Relaxed point defects in TaTi2O6 (P42/mnm)

Each is one defect in a periodic cell, named by the atoms that it adds and removes. Nearby atoms may have rearranged, and its site needn't be the most stable one. Unless it was free, the lattice is the bulk crystal's, which may come from another functional.

One O vacancy (O47Ta8Ti16, net moment 10 μB), relaxed in r2SCAN:
71
Lattice="-9.3837 0 0 0 -9.3837 0 4.6919 4.6919 8.9801" pbc="T T T"
O -7.972 -7.972 0.018
O -3.287 -7.986 0.021
O -1.398 -6.097 0.006
Ta -4.682 -4.682 0.002
O -7.986 -3.287 0.021
O -3.292 -3.292 0.016
O -6.097 -1.398 0.006
O -1.394 -1.394 0.069
Ti -6.997 -6.997 1.422
Ti -2.338 -7.029 1.449
Ti -2.371 -2.371 1.443
Ti -7.029 -2.338 1.449
O -5.653 -8.462 1.494
O -0.889 -8.442 1.523
O -8.462 -5.653 1.494
O -3.771 -5.634 1.476
O -5.634 -3.771 1.476
O -0.932 -3.77 1.478
O -8.442 -0.889 1.523
O -3.77 -0.932 1.478
O -6.114 -6.114 3.019
O -1.442 -6.087 2.986
Ti -4.696 -4.696 3.035
Ti -0.019 -4.7 3.03
O -3.282 -3.282 2.998
O 1.403 -3.275 3.008
O -6.087 -1.442 2.986
O -1.446 -1.446 2.998
Ti -0.144 -0.144 3.009
Ti -4.7 -0.019 3.03
O -3.275 1.403 3.008
O 0.921 -5.713 4.41
O 1 -0.849 4.399
O -5.713 0.921 4.41
O -0.849 1 4.399
O -3.722 -5.618 4.484
O -0.963 -3.762 4.459
O -5.618 -3.722 4.484
Ta -2.383 -2.383 4.533
Ta 2.329 -2.342 4.481
O -3.762 -0.963 4.459
Ta -2.342 2.329 4.481
Ta -6.948 -6.948 4.613
Ti -4.653 -4.653 5.927
Ti 0 -4.72 5.939
O 1.4 -3.283 5.936
O -1.401 -1.401 5.922
Ti -4.72 0 5.939
Ti 0.015 0.015 5.944
O -3.283 1.4 5.936
O -6.059 -6.059 6.011
O -1.404 -6.118 5.962
O -3.278 -3.278 5.997
O -6.118 -1.404 5.962
O 1.429 1.429 5.953
O -0.93 -3.751 7.49
O 3.754 -3.758 7.51
Ti -2.328 -2.328 7.537
Ti 2.331 -2.332 7.523
O -3.751 -0.93 7.49
O 0.927 -0.945 7.498
O -0.945 0.927 7.498
O 3.766 0.95 7.511
Ti -2.332 2.331 7.523
O -3.758 3.754 7.51
O 0.95 3.766 7.511
Ti 2.354 2.354 7.565
Ta -4.675 -4.675 8.945
Ta -0.004 -4.682 8.97
O -1.388 -1.388 8.973
Ta -4.682 -0.004 8.97
